Relaxed structures: Fm-3m BaTe(100) on I4/mcm BaTe2(112)

6 cells of BaTe(100) on 2 of BaTe2(112), with [001] along [11-1]; the film is strained by −3.2% and −3.5% in the plane and +0.8% along its normal. The learned potential PET-MAD placed the film on the substrate, for up to three pairs of terminations. DFT then relaxed up to 6 Å on each side of the interface, with the rest of the substrate held and the rest of the film rigid, and the same atoms of each slab alone.

The interface (64 Ba and 92 Te atoms), relaxed in r2SCAN+rVV10:
156
Lattice="6.7786 0 0 0 20.3824 0 0 0 56" pbc="T T F"
Te 5.68 7.645 6.901
Te 5.68 17.836 6.901
Te 4.517 1.152 7.824
Te 4.516 3.946 7.824
Te 4.517 11.343 7.824
Te 4.516 14.137 7.824
Ba 1.087 5.148 7.969
Ba 1.089 10.141 7.971
Ba 1.087 15.339 7.969
Ba 1.089 20.332 7.971
Te 3.592 7.648 8.726
Te 3.592 17.839 8.726
Te 1.753 2.55 10.277
Te 1.753 12.741 10.277
Ba 4.125 0.016 11.217
Ba 4.123 5.083 11.216
Te 0.747 6.253 11.241
Te 0.749 9.028 11.242
Ba 4.125 10.207 11.217
Ba 4.123 15.274 11.216
Te 0.747 16.444 11.241
Te 0.749 19.22 11.242
Te 6.461 2.548 12.149
Te 6.461 12.739 12.149
Te 4.729 7.643 13.668
Te 4.729 17.835 13.668
Ba 0.291 0 14.589
Te 3.68 1.152 14.589
Te 3.68 3.944 14.589
Ba 0.291 5.096 14.589
Ba 0.291 10.191 14.589
Te 3.68 11.343 14.589
Te 3.68 14.135 14.589
Ba 0.291 15.287 14.589
Te 2.631 7.643 15.509
Te 2.631 17.835 15.509
Te 0.899 2.548 17.029
Te 0.899 12.739 17.029
Ba 3.239 0 17.949
Ba 3.239 5.096 17.949
Te 6.628 6.247 17.949
Te 6.628 9.04 17.949
Ba 3.239 10.191 17.949
Ba 3.239 15.287 17.949
Te 6.628 16.439 17.949
Te 6.628 19.231 17.949
Te 5.579 2.548 18.87
Te 5.579 12.739 18.87
Te 3.847 7.643 20.389
Te 3.847 17.835 20.389
Ba 6.187 0 21.31
Te 2.798 1.152 21.31
Te 2.798 3.944 21.31
Ba 6.187 5.096 21.31
Ba 6.187 10.191 21.31
Te 2.798 11.343 21.31
Te 2.798 14.135 21.31
Ba 6.187 15.287 21.31
Te 1.748 7.643 22.23
Te 1.748 17.835 22.23
Te 0.017 2.548 23.749
Te 0.017 12.739 23.749
Ba 2.388 0.035 24.648
Ba 2.388 5.066 24.64
Te 5.774 9.027 24.634
Te 5.772 16.463 24.636
Te 5.791 6.236 24.688
Ba 2.355 10.168 24.7
Ba 2.355 15.31 24.693
Te 5.794 19.253 24.684
Te 4.726 2.563 25.629
Te 4.689 12.744 25.597
Te 3.041 7.536 26.999
Te 3.039 17.928 26.991
Te 1.871 1.144 27.977
Te 1.909 3.933 27.959
Ba 5.284 10.172 27.953
Ba 5.298 15.314 27.956
Ba 5.252 0.048 28.083
Ba 5.29 5.052 28.089
Te 1.782 11.328 28.135
Te 1.797 14.157 28.12
Te 0.882 7.84 28.769
Te 0.875 17.67 28.765
Te 6.242 2.582 31.106
Ba 2.893 2.573 31.215
Ba 2.811 9.367 31.36
Ba 0.025 12.764 31.442
Ba 2.815 16.161 31.351
Te 3.452 5.951 31.476
Te 6.164 9.39 31.464
Te 6.168 16.141 31.464
Te 3.468 19.574 31.474
Te 3.444 12.764 31.564
Ba 0.023 5.972 31.674
Ba 0.041 19.569 31.657
Te 3.004 2.575 34.856
Ba 6.404 2.576 34.903
Te 2.996 9.356 34.923
Te 2.998 16.179 34.92
Ba 3.181 5.967 34.97
Te 6.573 5.972 35.044
Ba 6.399 9.39 34.986
Ba 3.17 12.768 34.974
Te 6.572 12.768 34.954
Ba 6.402 16.147 34.983
Ba 3.187 19.566 34.968
Te 6.579 19.564 35.035
Ba 3.091 2.576 38.497
Te 6.48 2.576 38.497
Te 3.091 5.973 38.497
Ba 6.48 5.973 38.497
Ba 3.091 9.37 38.497
Te 6.48 9.37 38.497
Te 3.091 12.767 38.497
Ba 6.48 12.767 38.497
Ba 3.091 16.164 38.497
Te 6.48 16.164 38.497
Te 3.091 19.561 38.497
Ba 6.48 19.561 38.497
Te 3.091 2.576 42.036
Ba 6.48 2.576 42.036
Ba 3.091 5.973 42.036
Te 6.48 5.973 42.036
Te 3.091 9.37 42.036
Ba 6.48 9.37 42.036
Ba 3.091 12.767 42.036
Te 6.48 12.767 42.036
Te 3.091 16.164 42.036
Ba 6.48 16.164 42.036
Ba 3.091 19.561 42.036
Te 6.48 19.561 42.036
Ba 3.093 2.579 45.581
Te 6.485 2.582 45.558
Te 3.096 5.979 45.558
Ba 6.482 5.976 45.581
Ba 3.093 9.373 45.581
Te 6.485 9.376 45.558
Te 3.096 12.773 45.558
Ba 6.482 12.771 45.581
Ba 3.093 16.168 45.581
Te 6.485 16.17 45.558
Te 3.096 19.567 45.558
Ba 6.482 19.565 45.581
Ba 6.483 2.58 49.007
Ba 3.094 5.977 49.007
Ba 6.483 9.374 49.007
Ba 3.094 12.772 49.007
Ba 6.483 16.169 49.007
Ba 3.094 19.566 49.007
Te 3.096 2.583 49.095
Te 6.486 5.98 49.095
Te 3.096 9.377 49.095
Te 6.486 12.774 49.095
Te 3.096 16.171 49.095
Te 6.486 19.568 49.095

The strained slab of Fm-3m BaTe(100) alone (36 Ba and 36 Te atoms), relaxed in r2SCAN+rVV10:
72
Lattice="6.7786 0 0 0 20.3824 0 0 0 30.72" pbc="T T F"
Te 6.476 2.584 6.531
Te 3.086 5.98 6.532
Te 6.476 9.377 6.532
Te 3.087 12.775 6.533
Te 6.476 16.172 6.532
Te 3.086 19.569 6.531
Ba 3.084 2.582 6.616
Ba 6.473 5.979 6.62
Ba 3.084 9.375 6.621
Ba 6.474 12.773 6.619
Ba 3.084 16.168 6.617
Ba 6.472 19.566 6.62
Ba 6.469 2.579 10.045
Ba 3.08 5.976 10.045
Ba 6.471 9.373 10.045
Ba 3.082 12.769 10.047
Ba 6.471 16.167 10.044
Ba 3.081 19.564 10.043
Te 3.081 2.581 10.069
Te 6.471 5.978 10.071
Te 3.083 9.374 10.072
Te 6.472 12.772 10.07
Te 3.083 16.169 10.069
Te 6.472 19.566 10.07
Ba 3.081 2.575 13.591
Te 6.47 2.575 13.591
Te 3.081 5.972 13.591
Ba 6.47 5.972 13.591
Ba 3.081 9.37 13.591
Te 6.47 9.37 13.591
Te 3.081 12.767 13.591
Ba 6.47 12.767 13.591
Ba 3.081 16.164 13.591
Te 6.47 16.164 13.591
Te 3.081 19.561 13.591
Ba 6.47 19.561 13.591
Te 3.081 2.575 17.13
Ba 6.47 2.575 17.13
Ba 3.081 5.972 17.13
Te 6.47 5.972 17.13
Te 3.081 9.37 17.13
Ba 6.47 9.37 17.13
Ba 3.081 12.767 17.13
Te 6.47 12.767 17.13
Te 3.081 16.164 17.13
Ba 6.47 16.164 17.13
Ba 3.081 19.561 17.13
Te 6.47 19.561 17.13
Ba 3.083 2.579 20.674
Te 6.475 2.581 20.652
Te 3.086 5.978 20.652
Ba 6.473 5.976 20.674
Ba 3.083 9.373 20.674
Te 6.475 9.375 20.652
Te 3.086 12.772 20.652
Ba 6.473 12.77 20.674
Ba 3.083 16.167 20.674
Te 6.475 16.169 20.652
Te 3.086 19.567 20.652
Ba 6.473 19.564 20.674
Ba 6.473 2.58 24.101
Ba 3.084 5.977 24.101
Ba 6.473 9.374 24.101
Ba 3.084 12.771 24.101
Ba 6.473 16.168 24.101
Ba 3.084 19.565 24.101
Te 3.087 2.582 24.189
Te 6.476 5.979 24.189
Te 3.087 9.376 24.189
Te 6.476 12.773 24.189
Te 3.087 16.17 24.189
Te 6.476 19.567 24.189
